Relaxed crystal structures

Cu15Mg8Ge8TaTe32 (I-4), relaxed in r2SCAN+rVV10:
{"group": "I-4", "cell": {"a": 12.3, "c": 24.065}, "sites": [["Cu", "2a", 0, 0, 0], ["Cu", "2b", 0, 0, 0.5], ["Cu", "2c", 0, 0.5, 0.25], ["Cu", "4e", 0, 0, 0.2494], ["Cu", "4f", 0, 0.5, 0.001], ["Cu", "8g", 0.2432, 0.2528, 0.2461], ["Cu", "8g", 0.2484, 0.7507, 0.4998], ["Mg", "8g", 0.0002, 0.7497, 0.1234], ["Mg", "8g", 0.0074, 0.2454, 0.623], ["Ge", "8g", 0.0003, 0.2473, 0.8772], ["Ge", "8g", 0.0011, 0.2508, 0.3748], ["Ta", "2d", 0, 0.5, 0.75], ["Te", "8g", 0.1171, 0.8685, 0.3065], ["Te", "8g", 0.1193, 0.1302, 0.4428], ["Te", "8g", 0.1194, 0.6301, 0.9442], ["Te", "8g", 0.1187, 0.6316, 0.4431], ["Te", "8g", 0.1193, 0.8726, 0.8085], ["Te", "8g", 0.1204, 0.3709, 0.3072], ["Te", "8g", 0.1213, 0.1292, 0.9451], ["Te", "8g", 0.1304, 0.3686, 0.8071]]}

Cu16Mg8RhGe7Te32 (I-42m), relaxed in r2SCAN+rVV10:
{"group": "I-42m", "cell": {"a": 12.223, "c": 23.895}, "sites": [["Cu", "16j", 0.001, 0.2497, 0.3757], ["Cu", "16j", 0.0016, 0.2498, 0.1254], ["Mg", "4d", 0, 0.5, 0.25], ["Mg", "4e", 0, 0, 0.249], ["Mg", "8i", 0.2445, 0.2445, 0.0023], ["Rh", "2a", 0, 0, 0], ["Ge", "2b", 0, 0, 0.5], ["Ge", "4c", 0, 0.5, 0], ["Ge", "8i", 0.2493, 0.2493, 0.2498], ["Te", "8i", 0.1125, 0.1125, 0.0692], ["Te", "8i", 0.1201, 0.1201, 0.5675], ["Te", "8i", 0.1301, 0.1301, 0.318], ["Te", "8i", 0.1319, 0.1319, 0.8182], ["Te", "16j", 0.1189, 0.3792, 0.9324], ["Te", "16j", 0.1301, 0.3688, 0.6815]]}

Cu15Mg8Ge8MoTe32 (I-4), relaxed in r2SCAN+rVV10:
{"group": "I-4", "cell": {"a": 12.285, "c": 24.007}, "sites": [["Cu", "2a", 0, 0, 0], ["Cu", "2b", 0, 0, 0.5], ["Cu", "2c", 0, 0.5, 0.25], ["Cu", "4e", 0, 0, 0.249], ["Cu", "4f", 0, 0.5, 0.0008], ["Cu", "8g", 0.2459, 0.2509, 0.2475], ["Cu", "8g", 0.2488, 0.7507, 0.4999], ["Mg", "8g", 0.0003, 0.2498, 0.1239], ["Mg", "8g", 0.007, 0.246, 0.6239], ["Ge", "8g", 0.001, 0.2491, 0.8768], ["Ge", "8g", 0.001, 0.2507, 0.3749], ["Mo", "2d", 0, 0.5, 0.75], ["Te", "8g", 0.1168, 0.868, 0.3061], ["Te", "8g", 0.1189, 0.6314, 0.4431], ["Te", "8g", 0.1187, 0.8707, 0.8083], ["Te", "8g", 0.1197, 0.1299, 0.4427], ["Te", "8g", 0.1195, 0.63, 0.9439], ["Te", "8g", 0.1209, 0.1295, 0.9446], ["Te", "8g", 0.1207, 0.3703, 0.3071], ["Te", "8g", 0.1268, 0.371, 0.8065]]}

Cu16Mg8Ge7IrTe32 (C2), relaxed in r2SCAN+rVV10:
{"group": "C2", "cell": {"a": 26.796, "b": 12.217, "c": 12.231, "beta": 116.9}, "sites": [["Cu", "4c", 0.1245, 0, 0.1246], ["Cu", "4c", 0.1244, 0.2488, 0.8747], ["Cu", "4c", 0.124, 0.2512, 0.3746], ["Cu", "4c", 0.1242, 0.4993, 0.1262], ["Cu", "4c", 0.1244, 0.7513, 0.3762], ["Cu", "4c", 0.1251, 0.9987, 0.6247], ["Cu", "4c", 0.1256, 0.5004, 0.6275], ["Cu", "4c", 0.1271, 0.7497, 0.8799], ["Mg", "4c", 0.0019, 0.9938, 0.2574], ["Mg", "4c", 0.0027, 0.504, 0.7482], ["Mg", "4c", 0.2492, 0.7493, 0.7493], ["Mg", "4c", 0.2496, 0.2496, 0.7482], ["Ge", "2a", 0, 0.2489, 0], ["Ge", "2a", 0, 0.7498, 0], ["Ge", "2b", 0, 0.2499, 0.5], ["Ge", "4c", 0.2498, 0.5005, 0.9992], ["Ge", "4c", 0.2496, 0.9989, 0.5003], ["Ir", "2b", 0, 0.7426, 0.5], ["Te", "4c", 0.0675, 0.1299, 0.1885], ["Te", "4c", 0.0674, 0.3719, 0.449], ["Te", "4c", 0.0673, 0.6312, 0.1885], ["Te", "4c", 0.0676, 0.1296, 0.6866], ["Te", "4c", 0.0678, 0.3696, 0.9486], ["Te", "4c", 0.0677, 0.8615, 0.4583], ["Te", "4c", 0.0677, 0.8694, 0.9476], ["Te", "4c", 0.0705, 0.6385, 0.6868], ["Te", "4c", 0.1808, 0.1189, 0.5497], ["Te", "4c", 0.1811, 0.8804, 0.3125], ["Te", "4c", 0.1819, 0.1197, 0.0519], ["Te", "4c", 0.1821, 0.3798, 0.3127], ["Te", "4c", 0.1816, 0.3802, 0.8128], ["Te", "4c", 0.1822, 0.6185, 0.0539], ["Te", "4c", 0.182, 0.6183, 0.5501], ["Te", "4c", 0.1821, 0.8816, 0.8139]]}

Cu16Mg8PtGe7Te32 (I-42m), relaxed in r2SCAN+rVV10:
{"group": "I-42m", "cell": {"a": 12.192, "c": 24.043}, "sites": [["Cu", "16j", 0.0004, 0.2508, 0.1265], ["Cu", "16j", 0.0015, 0.2495, 0.3762], ["Mg", "4d", 0, 0.5, 0.25], ["Mg", "4e", 0, 0, 0.249], ["Mg", "8i", 0.2416, 0.2416, 0.0035], ["Pt", "2a", 0, 0, 0], ["Ge", "2b", 0, 0, 0.5], ["Ge", "4c", 0, 0.5, 0], ["Ge", "8i", 0.2487, 0.2487, 0.2493], ["Te", "8i", 0.1112, 0.1112, 0.0722], ["Te", "8i", 0.1207, 0.1207, 0.5672], ["Te", "8i", 0.1298, 0.1298, 0.3179], ["Te", "8i", 0.1326, 0.1326, 0.8174], ["Te", "16j", 0.1192, 0.3783, 0.9329], ["Te", "16j", 0.1291, 0.3687, 0.6815]]}

Cu15Mg8Ge8NbTe32 (I-4), relaxed in r2SCAN+rVV10:
{"group": "I-4", "cell": {"a": 12.303, "c": 24.044}, "sites": [["Cu", "2a", 0, 0, 0], ["Cu", "2b", 0, 0, 0.5], ["Cu", "2c", 0, 0.5, 0.25], ["Cu", "4e", 0, 0, 0.2498], ["Cu", "4f", 0, 0.5, 0.0009], ["Cu", "8g", 0.244, 0.2528, 0.2465], ["Cu", "8g", 0.2488, 0.7507, 0.4997], ["Mg", "8g", 0, 0.2504, 0.1237], ["Mg", "8g", 0.0064, 0.2459, 0.6228], ["Ge", "8g", 0.0002, 0.2466, 0.877], ["Ge", "8g", 0.001, 0.2506, 0.3749], ["Nb", "2d", 0, 0.5, 0.75], ["Te", "8g", 0.1176, 0.8688, 0.3068], ["Te", "8g", 0.1192, 0.1304, 0.4431], ["Te", "8g", 0.1189, 0.6304, 0.9441], ["Te", "8g", 0.1187, 0.6316, 0.4431], ["Te", "8g", 0.1194, 0.8725, 0.8081], ["Te", "8g", 0.12, 0.3708, 0.3072], ["Te", "8g", 0.1214, 0.129, 0.945], ["Te", "8g", 0.1303, 0.3666, 0.8081]]}

Cu16Mg7PdGe8Te32 (I-42m), relaxed in r2SCAN+rVV10:
{"group": "I-42m", "cell": {"a": 12.274, "c": 23.619}, "sites": [["Cu", "16j", 0.0003, 0.2503, 0.1253], ["Cu", "16j", 0.0031, 0.2466, 0.3777], ["Mg", "2a", 0, 0, 0], ["Mg", "4c", 0, 0.5, 0], ["Mg", "8i", 0.2491, 0.2491, 0.7502], ["Pd", "2b", 0, 0, 0.5], ["Ge", "4d", 0, 0.5, 0.25], ["Ge", "4e", 0, 0, 0.2508], ["Ge", "8i", 0.2498, 0.2498, 0.4991], ["Te", "8i", 0.1193, 0.1193, 0.1823], ["Te", "8i", 0.1187, 0.1187, 0.6807], ["Te", "8i", 0.1251, 0.1251, 0.4374], ["Te", "8i", 0.1302, 0.1302, 0.9313], ["Te", "16j", 0.1185, 0.3789, 0.3193], ["Te", "16j", 0.1312, 0.3684, 0.568]]}

AgCu16Mg8Ge7Te32 (I-42m), relaxed in r2SCAN+rVV10:
{"group": "I-42m", "cell": {"a": 12.249, "c": 23.925}, "sites": [["Ag", "2a", 0, 0, 0], ["Cu", "16j", 0.0008, 0.2491, 0.3756], ["Cu", "16j", 0.0036, 0.2516, 0.1258], ["Mg", "4d", 0, 0.5, 0.25], ["Mg", "4e", 0, 0, 0.248], ["Mg", "8i", 0.2466, 0.2466, 0.0014], ["Ge", "2b", 0, 0, 0.5], ["Ge", "4c", 0, 0.5, 0], ["Ge", "8i", 0.2494, 0.2494, 0.7506], ["Te", "8i", 0.1196, 0.1196, 0.5674], ["Te", "8i", 0.1218, 0.1218, 0.0707], ["Te", "8i", 0.1299, 0.1299, 0.3177], ["Te", "8i", 0.1313, 0.1313, 0.8199], ["Te", "16j", 0.1184, 0.3799, 0.9317], ["Te", "16j", 0.1284, 0.3673, 0.6827]]}
